Relaxed structures from a DFT study of Al on Si's site at the threading edge (a-type) dislocation in SiC (P63mc)

They can include metastable forms and reference structures, such as a clean host or a free molecule. Learned potentials proposed many of the starting structures, and made any amorphous part.

Carriers that the clean core traps (240 C and 240 Si atoms, charge +2, net moment 2 μB), relaxed in r2SCAN:
480
Lattice="13.9724 -16.1839 0.0157 16.7774 16.1839 -0.0009 0 0 10.0766" pbc="T T T"
Si 19.754 -5.741 0.013
Si 3.011 -3.262 0.004
Si 11.863 -3.206 0.008
Si 9.961 -0.532 0.007
Si 12.972 -0.45 0.007
Si 16.026 -0.388 0.011
Si 23.339 -0.292 0.011
Si 7.633 2.071 0.016
Si 10.849 2.239 0.004
Si 9.001 4.905 0.004
Si 12.126 4.998 0.002
Si 4.82 -0.754 0.06
Si 19.168 -0.259 0.058
C 5.97 -3.463 1.842
C 7.388 -1.005 1.788
C 19.721 2.586 1.847
C 14.82 -13.955 1.9
C 10.422 -11.252 1.888
C 13.487 -11.271 1.898
C 16.611 -11.293 1.909
C 8.996 -8.598 1.88
C 12.037 -8.61 1.891
C 15.113 -8.583 1.901
C 18.234 -8.564 1.91
C 21.33 -8.541 1.912
C 7.484 -6.013 1.871
C 10.513 -5.981 1.882
C 13.534 -5.905 1.896
C 16.622 -5.845 1.901
C 19.763 -5.721 1.914
C 22.894 -5.746 1.907
C 8.937 -3.413 1.87
C 3.04 -3.238 1.887
C 11.865 -3.227 1.897
C 14.897 -3.167 1.9
C 18.026 -3.057 1.905
C 24.613 -3.075 1.903
C 21.376 -2.91 1.895
C 4.729 -0.617 1.931
C 1.851 -0.48 1.874
C 10.058 -0.54 1.897
C 12.988 -0.458 1.892
C 15.996 -0.391 1.899
C 26.522 -0.413 1.9
C 29.592 -0.441 1.898
C 23.412 -0.307 1.902
C 18.976 -0.143 1.89
C 7.471 1.955 1.906
C 4.033 2.146 1.894
C 10.778 2.212 1.896
C 13.882 2.299 1.887
C 25.485 2.304 1.88
C 28.503 2.252 1.892
C 16.854 2.398 1.868
C 22.592 2.482 1.853
C 5.811 4.802 1.898
C 8.96 4.857 1.905
C 12.098 4.973 1.895
C 15.156 5.039 1.884
C 24.191 5.025 1.874
C 18.152 5.114 1.874
C 21.179 5.133 1.877
C 22.722 7.647 1.874
C 10.461 7.667 1.895
C 13.561 7.699 1.889
C 16.612 7.724 1.882
C 19.652 7.697 1.877
C 21.206 10.224 1.87
C 18.184 10.342 1.882
C 12.053 10.387 1.888
C 15.139 10.381 1.885
C 16.824 13.038 1.886
C 13.765 13.064 1.887
Si 13.195 -14.856 2.529
Si 11.913 -12.16 2.526
Si 15.003 -12.173 2.528
Si 10.498 -9.494 2.523
Si 13.563 -9.493 2.527
Si 16.663 -9.48 2.53
Si 19.788 -9.508 2.531
Si 9.003 -6.866 2.52
Si 5.948 -6.822 2.518
Si 12.038 -6.848 2.524
Si 15.096 -6.785 2.527
Si 18.217 -6.711 2.53
Si 21.325 -6.676 2.533
Si 7.464 -4.304 2.512
Si 4.452 -4.244 2.512
Si 10.452 -4.243 2.519
Si 13.424 -4.123 2.526
Si 16.515 -4.039 2.527
Si 26.141 -4.007 2.533
Si 22.97 -3.919 2.536
Si 19.72 -3.844 2.54
Si 5.979 -1.766 2.518
Si 8.825 -1.698 2.523
Si 3.215 -1.473 2.538
Si 11.6 -1.443 2.528
Si 14.575 -1.381 2.518
Si 17.679 -1.268 2.508
Si 24.904 -1.305 2.537
Si 28.001 -1.347 2.532
Si 5.51 1.097 2.511
Si 9.318 1.168 2.523
Si 2.326 1.275 2.513
Si 12.446 1.316 2.518
Si 15.474 1.39 2.512
Si 26.919 1.358 2.527
Si 18.394 1.533 2.489
Si 23.933 1.452 2.529
Si 7.401 3.863 2.514
Si 4.177 3.95 2.51
Si 10.59 4.016 2.516
Si 13.68 4.093 2.517
Si 25.647 4.073 2.521
Si 16.697 4.165 2.511
Si 22.657 4.23 2.524
Si 19.673 4.297 2.522
Si 8.919 6.715 2.52
Si 12.033 6.779 2.52
Si 15.101 6.815 2.518
Si 18.128 6.849 2.519
Si 21.18 6.849 2.521
Si 24.231 6.761 2.519
Si 19.668 9.421 2.519
Si 10.477 9.496 2.519
Si 13.588 9.486 2.518
Si 16.643 9.479 2.519
Si 18.277 12.093 2.521
Si 15.261 12.15 2.518
Si 17.067 14.809 2.517
Si 21.805 -1.17 2.597
Si 21.118 1.788 2.623
C 5.975 -1.835 4.324
C 13.252 -14.863 4.427
C 11.938 -12.169 4.421
C 15.028 -12.181 4.426
C 10.506 -9.502 4.414
C 13.573 -9.5 4.422
C 16.672 -9.487 4.431
C 19.79 -9.522 4.439
C 9.004 -6.874 4.403
C 12.034 -6.855 4.414
C 5.944 -6.83 4.398
C 15.093 -6.792 4.427
C 18.218 -6.715 4.437
C 21.327 -6.685 4.44
C 4.449 -4.268 4.381
C 7.461 -4.325 4.386
C 10.433 -4.251 4.4
C 13.399 -4.137 4.42
C 16.496 -4.047 4.432
C 26.162 -4.014 4.434
C 22.972 -3.926 4.448
C 19.729 -3.828 4.446
C 8.78 -1.716 4.394
C 3.252 -1.506 4.41
C 11.54 -1.473 4.418
C 14.507 -1.407 4.414
C 28.061 -1.358 4.425
C 17.597 -1.317 4.399
C 24.976 -1.308 4.422
C 21.949 -1.236 4.405
C 5.592 1.092 4.429
C 9.26 1.167 4.431
C 2.39 1.272 4.42
C 12.384 1.304 4.423
C 26.973 1.347 4.419
C 15.41 1.379 4.416
C 23.985 1.426 4.409
C 18.312 1.56 4.4
C 21.144 1.643 4.385
C 4.196 3.938 4.418
C 7.401 3.856 4.421
C 10.575 4.003 4.42
C 13.659 4.076 4.417
C 25.662 4.06 4.414
C 16.676 4.156 4.409
C 22.668 4.208 4.4
C 19.665 4.259 4.399
C 8.919 6.703 4.422
C 12.028 6.768 4.419
C 15.096 6.804 4.412
C 18.125 6.834 4.402
C 21.176 6.834 4.398
C 24.234 6.756 4.404
C 19.666 9.408 4.396
C 10.48 9.487 4.423
C 13.596 9.478 4.415
C 16.651 9.468 4.406
C 15.287 12.14 4.41
C 18.294 12.078 4.4
C 17.122 14.795 4.412
Si 10.439 -11.261 5.045
Si 13.503 -11.279 5.046
Si 16.621 -11.302 5.046
Si 8.999 -8.606 5.041
Si 12.041 -8.618 5.044
Si 15.114 -8.592 5.047
Si 18.233 -8.573 5.05
Si 7.481 -6.034 5.037
Si 10.505 -5.992 5.042
Si 13.523 -5.92 5.045
Si 16.611 -5.856 5.049
Si 19.762 -5.741 5.05
Si 5.958 -3.517 5.037
Si 8.916 -3.445 5.044
Si 3.053 -3.268 5.033
Si 11.834 -3.251 5.045
Si 14.859 -3.185 5.047
Si 4.803 -0.671 5.01
Si 26.605 -0.42 5.047
Si 23.525 -0.317 5.036
Si 7.48 2.016 5.049
Si 4.068 2.136 5.042
Si 10.749 2.208 5.048
Si 28.546 2.243 5.049
Si 13.834 2.291 5.047
Si 25.527 2.294 5.049
Si 19.732 2.528 5.049
Si 22.613 2.46 5.038
Si 5.808 4.807 5.037
Si 8.965 4.86 5.033
Si 12.088 4.965 5.038
Si 15.141 5.034 5.04
Si 24.201 5.021 5.042
Si 18.149 5.101 5.042
Si 21.178 5.112 5.033
Si 22.718 7.635 5.038
Si 10.467 7.66 5.037
Si 13.563 7.693 5.038
Si 16.614 7.714 5.038
Si 19.651 7.685 5.037
Si 21.2 10.205 5.036
Si 18.191 10.328 5.035
Si 12.07 10.381 5.038
Si 15.154 10.372 5.037
Si 16.854 13.026 5.036
Si 13.803 13.057 5.035
Si 14.859 -13.963 5.051
Si 21.33 -8.553 5.052
Si 22.904 -5.765 5.056
Si 17.999 -3.079 5.056
Si 24.653 -3.077 5.054
Si 21.406 -2.939 5.08
Si 7.307 -1.074 5.128
Si 9.98 -0.566 5.064
Si 1.915 -0.494 5.058
Si 12.904 -0.471 5.053
Si 15.859 -0.377 5.054
Si 29.657 -0.45 5.054
Si 18.628 -0.067 5.132
Si 16.793 2.412 5.056
C 14.856 -13.963 6.944
C 13.498 -11.269 6.935
C 16.619 -11.302 6.94
C 10.435 -11.248 6.93
C 9.004 -8.58 6.92
C 12.039 -8.599 6.93
C 15.114 -8.584 6.939
C 18.233 -8.576 6.948
C 7.486 -5.999 6.911
C 10.501 -5.953 6.922
C 13.524 -5.899 6.934
C 16.616 -5.849 6.945
C 19.753 -5.742 6.949
C 5.952 -3.498 6.894
C 8.885 -3.36 6.904
C 3.046 -3.27 6.903
C 11.823 -3.223 6.927
C 14.867 -3.166 6.936
C 18.006 -3.072 6.947
C 24.601 -3.064 6.948
C 5.143 -0.777 6.876
C 6.782 -0.809 6.891
C 9.815 -0.555 6.936
C 2.039 -0.502 6.94
C 12.873 -0.467 6.936
C 15.908 -0.408 6.932
C 26.6 -0.419 6.937
C 29.68 -0.448 6.942
C 18.939 -0.309 6.902
C 23.552 -0.336 6.911
C 4.091 2.124 6.938
C 7.579 2.085 6.94
C 10.792 2.226 6.942
C 28.536 2.248 6.937
C 13.873 2.296 6.936
C 25.516 2.302 6.933
C 16.861 2.371 6.934
C 22.628 2.545 6.895
C 19.739 2.577 6.903
C 5.824 4.795 6.937
C 8.989 4.895 6.929
C 12.106 4.985 6.93
C 15.162 5.037 6.927
C 18.158 5.12 6.917
C 24.204 5.055 6.919
C 21.179 5.173 6.899
C 10.467 7.681 6.932
C 13.566 7.706 6.928
C 16.614 7.73 6.92
C 19.647 7.713 6.911
C 22.722 7.671 6.912
C 21.197 10.227 6.909
C 18.185 10.344 6.914
C 12.054 10.397 6.931
C 15.147 10.388 6.924
C 16.85 13.038 6.919
C 13.781 13.067 6.924
C 21.331 -8.55 6.95
C 22.88 -5.735 6.954
C 21.31 -2.872 6.969
Si 7.353 -2.571 7.547
Si 4.583 -2.485 7.543
Si 22.331 0.846 7.538
Si 21.195 3.482 7.549
Si 16.503 -13.101 7.574
Si 13.347 -13.045 7.569
Si 11.985 -10.369 7.565
Si 15.073 -10.385 7.567
Si 18.221 -10.429 7.571
Si 8.962 -10.314 7.563
Si 7.488 -7.715 7.559
Si 10.522 -7.709 7.562
Si 13.565 -7.691 7.565
Si 16.659 -7.672 7.568
Si 19.775 -7.613 7.571
Si 22.875 -7.59 7.574
Si 5.957 -5.184 7.556
Si 8.969 -5.109 7.561
Si 11.972 -5.01 7.563
Si 15.026 -4.968 7.566
Si 18.135 -4.891 7.568
Si 24.491 -4.865 7.569
Si 21.312 -4.779 7.575
Si 10.257 -2.337 7.561
Si 13.263 -2.26 7.564
Si 16.333 -2.202 7.566
Si 26.259 -2.191 7.567
Si 19.515 -2.079 7.562
Si 23.08 -2.08 7.568
Si 3.753 0.348 7.566
Si 8.109 0.338 7.569
Si 0.557 0.45 7.56
Si 11.239 0.451 7.571
Si 14.289 0.519 7.573
Si 25.16 0.538 7.567
Si 28.208 0.481 7.57
Si 17.275 0.617 7.588
Si 20.117 0.899 7.551
Si 5.826 2.929 7.573
Si 9.119 3.09 7.564
Si 12.275 3.196 7.565
Si 27.069 3.174 7.567
Si 15.313 3.267 7.569
Si 24.128 3.326 7.559
Si 18.251 3.395 7.562
Si 7.383 5.773 7.558
Si 10.516 5.861 7.558
Si 13.611 5.922 7.56
Si 16.64 5.981 7.559
Si 19.658 5.999 7.558
Si 22.714 5.958 7.559
Si 21.188 8.514 7.556
Si 12.019 8.598 7.557
Si 15.097 8.617 7.557
Si 18.143 8.6 7.556
Si 19.729 11.166 7.554
Si 13.635 11.287 7.555
Si 16.704 11.268 7.555
Si 18.424 13.908 7.554
Si 15.382 13.962 7.554
C 8.949 -10.309 9.444
C 7.491 -7.698 9.438
C 10.523 -7.7 9.449
C 5.962 -5.152 9.428
C 8.986 -5.09 9.441
C 4.529 -2.465 9.432
C 7.411 -2.539 9.4
C 3.569 0.378 9.437
C 8.305 0.368 9.422
C 20.407 0.892 9.432
C 22.038 0.856 9.428
C 15.361 3.278 9.449
C 24.093 3.326 9.431
C 18.293 3.394 9.427
C 21.198 3.529 9.415
C 16.653 5.984 9.444
C 19.661 6.015 9.437
C 22.716 5.975 9.435
C 21.193 8.527 9.437
C 15.094 8.623 9.449
C 18.139 8.608 9.444
C 19.717 11.176 9.444
C 16.688 11.278 9.448
C 18.376 13.921 9.446
C 15.333 13.971 9.449
C 14.433 -15.721 9.461
C 16.475 -13.091 9.474
C 13.309 -13.036 9.463
C 11.971 -10.361 9.456
C 15.063 -10.377 9.468
C 18.223 -10.432 9.478
C 13.566 -7.678 9.461
C 16.665 -7.663 9.47
C 19.774 -7.6 9.478
C 22.874 -7.582 9.477
C 11.987 -4.99 9.457
C 15.045 -4.951 9.464
C 18.15 -4.873 9.47
C 24.475 -4.857 9.47
C 21.313 -4.772 9.479
C 10.304 -2.309 9.453
C 13.316 -2.24 9.46
C 16.389 -2.181 9.466
C 26.208 -2.185 9.467
C 19.576 -2.057 9.481
C 23.024 -2.083 9.471
C 11.351 0.472 9.453
C 14.396 0.533 9.459
C 25.025 0.548 9.463
C 28.122 0.489 9.463
C 17.448 0.611 9.454
C 5.832 2.879 9.473
C 9.146 3.096 9.475
C 12.316 3.209 9.461
C 27.029 3.185 9.452
C 7.384 5.773 9.466
C 10.523 5.867 9.464
C 13.624 5.93 9.454
C 12.015 8.604 9.456
C 13.615 11.295 9.451
Si 14.799 -13.956 10.087
Si 13.475 -11.262 10.085
Si 16.6 -11.293 10.089
Si 10.414 -11.238 10.081
Si 8.996 -8.574 10.078
Si 12.034 -8.593 10.082
Si 15.108 -8.576 10.085
Si 18.231 -8.57 10.088
Si 21.331 -8.541 10.09
Si 7.486 -5.981 10.075
Si 10.51 -5.949 10.078
Si 13.535 -5.888 10.082
Si 16.625 -5.838 10.083
Si 22.884 -5.735 10.083
Si 5.955 -3.439 10.053
Si 8.918 -3.352 10.069
Si 14.904 -3.15 10.083
Si 18.041 -3.052 10.081
Si 24.577 -3.052 10.081
Si 21.321 -2.907 10.067
Si 7.12 -0.834 10.077
Si 1.902 -0.491 10.066
Si 26.498 -0.406 10.086
Si 29.592 -0.44 10.088
Si 4.026 2.126 10.075
Si 13.933 2.311 10.079
Si 25.46 2.315 10.077
Si 28.482 2.256 10.084
Si 16.928 2.386 10.069
Si 22.565 2.534 10.058
Si 19.814 2.571 10.058
Si 5.823 4.796 10.073
Si 15.183 5.051 10.076
Si 18.181 5.126 10.074
Si 24.185 5.054 10.074
Si 21.184 5.195 10.081
Si 10.472 7.687 10.075
Si 13.569 7.716 10.075
Si 16.618 7.736 10.076
Si 19.65 7.728 10.077
Si 22.726 7.682 10.076
Si 21.2 10.246 10.073
Si 18.173 10.35 10.076
Si 12.046 10.405 10.072
Si 15.135 10.395 10.074
Si 16.812 13.048 10.076
Si 13.747 13.078 10.073

Carriers that the clean core traps (240 C and 240 Si atoms, charge -2), relaxed in r2SCAN:
480
Lattice="13.9724 -16.1839 0.0157 16.7774 16.1839 -0.0009 0 0 10.0766" pbc="T T T"
Si 7.483 -5.984 0.006
Si 3.007 -3.277 0.007
Si 8.9 -3.333 0.01
Si 11.85 -3.197 0.009
Si 18.037 -3.032 0.01
Si 24.571 -3.043 0.015
Si 21.311 -2.874 0.014
Si 9.943 -0.522 0.007
Si 12.958 -0.442 0.006
Si 16.019 -0.379 0.011
Si 26.506 -0.403 0.016
Si 23.361 -0.292 0.041
Si 4.053 2.113 0.009
Si 7.649 2.103 0.021
Si 19.818 2.544 0.008
Si 22.561 2.511 0.02
Si 24.182 5.037 0.008
Si 18.187 5.104 0.005
Si 21.185 5.169 0.016
Si 19.653 7.709 0.005
Si 22.725 7.667 0.006
Si 18.172 10.334 0.002
Si 16.811 13.041 0.001
Si 13.745 13.079 -0.001
Si 4.803 -0.777 0.077
Si 7.107 -0.803 0.111
Si 19.143 -0.25 0.105
C 14.853 -13.964 1.898
C 10.431 -11.253 1.89
C 13.5 -11.273 1.897
C 16.633 -11.306 1.906
C 8.995 -8.602 1.886
C 12.037 -8.606 1.893
C 15.118 -8.585 1.899
C 18.236 -8.552 1.905
C 21.332 -8.526 1.908
C 7.48 -6.017 1.878
C 10.499 -5.966 1.888
C 13.526 -5.905 1.895
C 16.615 -5.838 1.898
C 19.761 -5.699 1.91
C 22.891 -5.722 1.906
C 5.955 -3.48 1.851
C 8.9 -3.366 1.886
C 3.023 -3.272 1.889
C 11.843 -3.225 1.897
C 14.873 -3.166 1.898
C 24.625 -3.075 1.907
C 18 -3.045 1.905
C 21.369 -2.843 1.901
C 7.283 -0.759 1.939
C 4.672 -0.688 1.926
C 1.841 -0.496 1.875
C 10.018 -0.543 1.885
C 12.944 -0.454 1.89
C 15.928 -0.396 1.892
C 26.57 -0.415 1.901
C 29.608 -0.446 1.897
C 23.54 -0.316 1.899
C 18.858 -0.139 1.914
C 4.113 2.097 1.895
C 7.506 2.061 1.904
C 10.771 2.219 1.893
C 13.871 2.3 1.882
C 25.51 2.308 1.882
C 28.526 2.251 1.892
C 16.838 2.402 1.863
C 19.756 2.52 1.859
C 22.585 2.455 1.881
C 5.821 4.823 1.892
C 8.975 4.895 1.9
C 12.099 4.98 1.89
C 15.155 5.038 1.883
C 24.188 5.013 1.883
C 18.165 5.087 1.879
C 21.183 5.111 1.884
C 22.721 7.635 1.881
C 10.466 7.684 1.892
C 13.563 7.7 1.887
C 16.615 7.708 1.884
C 19.653 7.678 1.882
C 21.199 10.206 1.876
C 18.179 10.322 1.884
C 12.058 10.389 1.888
C 15.141 10.372 1.886
C 16.822 13.026 1.888
C 13.772 13.059 1.889
Si 13.216 -14.861 2.526
Si 11.922 -12.163 2.524
Si 15.022 -12.18 2.522
Si 10.498 -9.497 2.525
Si 13.567 -9.492 2.525
Si 16.675 -9.483 2.524
Si 19.792 -9.493 2.524
Si 8.997 -6.869 2.524
Si 5.945 -6.835 2.524
Si 12.028 -6.839 2.525
Si 15.097 -6.779 2.525
Si 18.22 -6.687 2.526
Si 21.325 -6.648 2.528
Si 4.447 -4.261 2.517
Si 7.451 -4.303 2.517
Si 10.417 -4.214 2.523
Si 13.408 -4.117 2.525
Si 16.508 -4.022 2.526
Si 26.134 -4.004 2.534
Si 22.941 -3.859 2.544
Si 19.727 -3.78 2.538
Si 5.97 -1.781 2.512
Si 8.718 -1.619 2.522
Si 3.19 -1.511 2.533
Si 11.557 -1.437 2.521
Si 14.535 -1.373 2.519
Si 24.936 -1.298 2.537
Si 28.019 -1.347 2.531
Si 17.619 -1.247 2.529
Si 5.725 0.966 2.468
Si 9.287 1.183 2.504
Si 2.376 1.254 2.504
Si 12.436 1.321 2.513
Si 15.47 1.386 2.512
Si 23.945 1.443 2.521
Si 26.932 1.353 2.527
Si 18.384 1.527 2.499
Si 4.214 3.918 2.499
Si 7.422 3.902 2.499
Si 10.592 4.025 2.509
Si 13.682 4.089 2.513
Si 16.698 4.15 2.511
Si 25.647 4.065 2.522
Si 19.693 4.225 2.525
Si 22.648 4.172 2.531
Si 8.927 6.737 2.514
Si 24.228 6.742 2.524
Si 12.032 6.784 2.516
Si 15.1 6.805 2.517
Si 18.133 6.818 2.521
Si 21.18 6.818 2.526
Si 19.665 9.399 2.523
Si 10.47 9.515 2.516
Si 13.585 9.484 2.517
Si 16.641 9.461 2.52
Si 15.258 12.143 2.519
Si 18.268 12.07 2.522
Si 17.07 14.802 2.516
Si 21.795 -0.938 2.613
Si 21.127 1.475 2.589
C 5.955 -1.867 4.329
C 13.263 -14.866 4.426
C 11.944 -12.17 4.42
C 15.039 -12.185 4.423
C 10.507 -9.505 4.416
C 13.575 -9.499 4.421
C 16.679 -9.488 4.427
C 19.792 -9.512 4.433
C 9.001 -6.878 4.408
C 12.027 -6.851 4.417
C 5.944 -6.839 4.405
C 15.091 -6.787 4.425
C 18.217 -6.703 4.433
C 21.326 -6.674 4.436
C 4.443 -4.286 4.389
C 7.453 -4.331 4.394
C 10.413 -4.241 4.407
C 13.385 -4.132 4.42
C 16.487 -4.032 4.43
C 26.166 -4.014 4.435
C 19.729 -3.808 4.443
C 8.749 -1.697 4.402
C 3.233 -1.531 4.408
C 11.522 -1.464 4.416
C 14.499 -1.394 4.416
C 28.066 -1.358 4.426
C 17.582 -1.268 4.418
C 24.979 -1.305 4.429
C 21.909 -1.231 4.406
C 5.659 1.052 4.414
C 9.256 1.179 4.422
C 2.412 1.258 4.415
C 12.377 1.31 4.418
C 26.976 1.346 4.422
C 15.402 1.373 4.415
C 23.97 1.419 4.411
C 18.302 1.579 4.395
C 21.083 1.643 4.399
C 4.216 3.926 4.409
C 7.411 3.873 4.413
C 10.576 4.011 4.414
C 13.657 4.074 4.414
C 25.664 4.055 4.416
C 16.669 4.155 4.409
C 22.663 4.195 4.409
C 19.654 4.283 4.402
C 8.921 6.717 4.417
C 24.235 6.747 4.41
C 12.03 6.768 4.416
C 15.092 6.802 4.412
C 18.117 6.835 4.405
C 21.178 6.829 4.404
C 19.663 9.395 4.401
C 10.487 9.483 4.421
C 13.595 9.477 4.415
C 16.645 9.462 4.408
C 15.285 12.136 4.411
C 18.287 12.063 4.402
C 17.119 14.787 4.412
C 22.983 -3.949 4.451
Si 14.877 -13.971 5.046
Si 10.435 -11.269 5.045
Si 13.509 -11.282 5.043
Si 16.637 -11.31 5.038
Si 8.995 -8.613 5.045
Si 12.038 -8.617 5.044
Si 15.119 -8.589 5.042
Si 18.237 -8.558 5.043
Si 21.332 -8.533 5.045
Si 7.478 -6.037 5.044
Si 10.495 -5.983 5.044
Si 13.519 -5.912 5.043
Si 16.611 -5.836 5.044
Si 22.912 -5.753 5.047
Si 19.763 -5.702 5.04
Si 5.952 -3.526 5.047
Si 8.893 -3.422 5.049
Si 3.046 -3.287 5.035
Si 11.82 -3.24 5.042
Si 14.852 -3.168 5.041
Si 24.641 -3.072 5.047
Si 17.996 -3.026 5.044
Si 21.438 -2.883 5.045
Si 4.788 -0.704 5.001
Si 12.905 -0.47 5.045
Si 15.922 -0.397 5.038
Si 26.592 -0.426 5.045
Si 23.464 -0.343 5.023
Si 18.957 -0.091 4.962
Si 7.501 2.021 5.037
Si 4.109 2.112 5.02
Si 10.751 2.21 5.037
Si 28.546 2.237 5.046
Si 13.844 2.279 5.04
Si 25.505 2.279 5.046
Si 16.807 2.389 5.047
Si 22.558 2.424 5.027
Si 19.715 2.543 5.031
Si 5.82 4.814 5.028
Si 8.969 4.873 5.026
Si 12.093 4.964 5.033
Si 15.145 5.025 5.037
Si 24.189 5.002 5.044
Si 18.145 5.094 5.039
Si 21.174 5.096 5.033
Si 22.717 7.623 5.042
Si 10.472 7.667 5.032
Si 13.564 7.691 5.036
Si 16.611 7.707 5.038
Si 19.649 7.669 5.039
Si 21.197 10.191 5.041
Si 18.187 10.315 5.037
Si 12.068 10.385 5.036
Si 15.152 10.369 5.037
Si 16.851 13.019 5.036
Si 13.799 13.057 5.034
Si 7.264 -1.019 5.097
Si 9.96 -0.561 5.063
Si 1.914 -0.505 5.056
Si 29.655 -0.455 5.053
C 14.868 -13.965 6.94
C 13.505 -11.269 6.933
C 16.629 -11.303 6.934
C 10.44 -11.249 6.931
C 9.004 -8.584 6.925
C 12.039 -8.597 6.931
C 15.117 -8.582 6.936
C 18.235 -8.566 6.942
C 21.333 -8.538 6.945
C 7.484 -6.003 6.918
C 10.493 -5.948 6.926
C 13.52 -5.896 6.934
C 16.614 -5.84 6.942
C 19.754 -5.727 6.943
C 5.952 -3.502 6.909
C 8.868 -3.351 6.916
C 3.04 -3.283 6.905
C 11.813 -3.217 6.927
C 14.858 -3.161 6.934
C 18.001 -3.06 6.944
C 24.605 -3.062 6.948
C 5.13 -0.785 6.876
C 6.769 -0.809 6.89
C 2.038 -0.509 6.938
C 9.802 -0.547 6.941
C 12.866 -0.462 6.932
C 29.684 -0.45 6.941
C 15.905 -0.407 6.924
C 26.608 -0.419 6.937
C 18.943 -0.3 6.862
C 23.56 -0.336 6.916
C 4.109 2.116 6.924
C 7.583 2.093 6.935
C 10.791 2.232 6.933
C 28.545 2.248 6.935
C 13.869 2.296 6.93
C 25.52 2.3 6.932
C 16.858 2.366 6.93
C 22.627 2.537 6.899
C 19.735 2.579 6.907
C 5.83 4.804 6.93
C 8.993 4.906 6.922
C 12.107 4.987 6.926
C 15.161 5.034 6.925
C 24.206 5.048 6.923
C 18.155 5.115 6.919
C 21.181 5.164 6.905
C 10.469 7.687 6.929
C 13.566 7.706 6.927
C 16.613 7.724 6.922
C 19.647 7.703 6.915
C 22.724 7.663 6.918
C 21.197 10.217 6.915
C 18.183 10.333 6.917
C 12.057 10.399 6.93
C 15.147 10.384 6.925
C 16.849 13.031 6.92
C 13.783 13.067 6.925
C 22.884 -5.731 6.951
C 21.321 -2.866 6.958
Si 4.578 -2.496 7.546
Si 19.514 -2.038 7.55
Si 17.315 0.59 7.549
Si 20.112 0.887 7.549
Si 16.522 -13.106 7.567
Si 13.355 -13.049 7.566
Si 11.987 -10.371 7.564
Si 15.082 -10.385 7.563
Si 18.229 -10.42 7.564
Si 8.959 -10.323 7.566
Si 7.486 -7.721 7.565
Si 10.519 -7.706 7.565
Si 13.566 -7.687 7.564
Si 16.663 -7.659 7.564
Si 19.778 -7.591 7.564
Si 22.878 -7.573 7.57
Si 5.955 -5.188 7.565
Si 8.961 -5.099 7.568
Si 11.967 -5.003 7.563
Si 15.024 -4.956 7.563
Si 18.137 -4.867 7.562
Si 24.489 -4.856 7.568
Si 21.316 -4.748 7.568
Si 7.34 -2.547 7.57
Si 10.245 -2.329 7.564
Si 13.258 -2.252 7.561
Si 16.333 -2.187 7.56
Si 26.254 -2.189 7.568
Si 23.075 -2.071 7.571
Si 3.756 0.341 7.565
Si 8.087 0.339 7.585
Si 0.561 0.446 7.559
Si 11.234 0.455 7.567
Si 14.3 0.514 7.563
Si 25.155 0.533 7.565
Si 28.208 0.478 7.569
Si 22.326 0.837 7.55
Si 5.84 2.934 7.567
Si 9.126 3.098 7.556
Si 12.28 3.195 7.558
Si 27.068 3.168 7.565
Si 15.322 3.253 7.563
Si 24.119 3.311 7.564
Si 18.253 3.379 7.566
Si 21.191 3.462 7.557
Si 7.389 5.787 7.551
Si 10.521 5.868 7.553
Si 13.616 5.918 7.556
Si 22.711 5.943 7.564
Si 16.643 5.968 7.561
Si 19.659 5.981 7.562
Si 21.188 8.501 7.561
Si 12.021 8.602 7.555
Si 15.099 8.612 7.557
Si 18.143 8.586 7.558
Si 19.728 11.153 7.557
Si 13.634 11.288 7.555
Si 16.704 11.26 7.556
Si 18.423 13.9 7.555
Si 15.38 13.96 7.554
C 8.95 -10.314 9.449
C 7.49 -7.702 9.445
C 5.96 -5.155 9.436
C 4.521 -2.481 9.429
C 7.396 -2.505 9.437
C 3.569 0.37 9.434
C 8.278 0.378 9.442
C 11.335 0.478 9.449
C 17.435 0.612 9.436
C 22.04 0.839 9.445
C 20.406 0.872 9.441
C 15.357 3.277 9.443
C 24.093 3.316 9.438
C 18.296 3.384 9.432
C 21.201 3.512 9.424
C 16.656 5.976 9.446
C 19.664 6.003 9.441
C 22.718 5.965 9.441
C 21.194 8.517 9.443
C 18.14 8.596 9.446
C 19.715 11.162 9.447
C 18.376 13.912 9.447
C 15.338 13.968 9.449
C 14.441 -15.724 9.458
C 16.496 -13.097 9.471
C 13.324 -13.036 9.461
C 11.977 -10.36 9.457
C 15.073 -10.378 9.465
C 18.229 -10.423 9.471
C 10.52 -7.697 9.453
C 13.567 -7.677 9.461
C 16.665 -7.657 9.466
C 19.776 -7.588 9.472
C 22.877 -7.572 9.474
C 8.977 -5.08 9.451
C 11.98 -4.987 9.459
C 15.038 -4.947 9.462
C 18.145 -4.864 9.467
C 24.478 -4.853 9.47
C 21.313 -4.758 9.476
C 10.292 -2.304 9.454
C 13.302 -2.236 9.459
C 16.376 -2.178 9.463
C 26.214 -2.184 9.469
C 23.032 -2.08 9.476
C 19.565 -2.047 9.482
C 14.378 0.535 9.452
C 28.137 0.49 9.46
C 25.047 0.553 9.458
C 5.843 2.892 9.465
C 9.154 3.114 9.464
C 12.314 3.214 9.455
C 27.04 3.185 9.451
C 7.389 5.785 9.459
C 10.529 5.879 9.457
C 13.626 5.931 9.451
C 12.019 8.609 9.454
C 15.097 8.619 9.45
C 13.619 11.295 9.452
C 16.69 11.271 9.45
Si 14.818 -13.96 10.085
Si 13.485 -11.263 10.083
Si 16.615 -11.296 10.085
Si 10.417 -11.242 10.083
Si 8.994 -8.581 10.084
Si 12.034 -8.59 10.082
Si 15.114 -8.573 10.082
Si 18.236 -8.557 10.083
Si 21.333 -8.525 10.086
Si 10.502 -5.941 10.083
Si 13.533 -5.882 10.082
Si 16.626 -5.824 10.081
Si 19.756 -5.717 10.088
Si 22.877 -5.715 10.087
Si 5.952 -3.44 10.065
Si 14.898 -3.138 10.084
Si 1.906 -0.498 10.068
Si 29.599 -0.441 10.088
Si 10.849 2.246 10.078
Si 13.934 2.309 10.074
Si 25.463 2.31 10.081
Si 28.492 2.255 10.083
Si 16.931 2.372 10.068
Si 5.831 4.806 10.069
Si 9.009 4.922 10.076
Si 12.129 5 10.074
Si 15.185 5.041 10.075
Si 10.473 7.699 10.072
Si 13.57 7.714 10.074
Si 16.62 7.721 10.078
Si 21.2 10.234 10.08
Si 12.043 10.411 10.072
Si 15.135 10.39 10.076
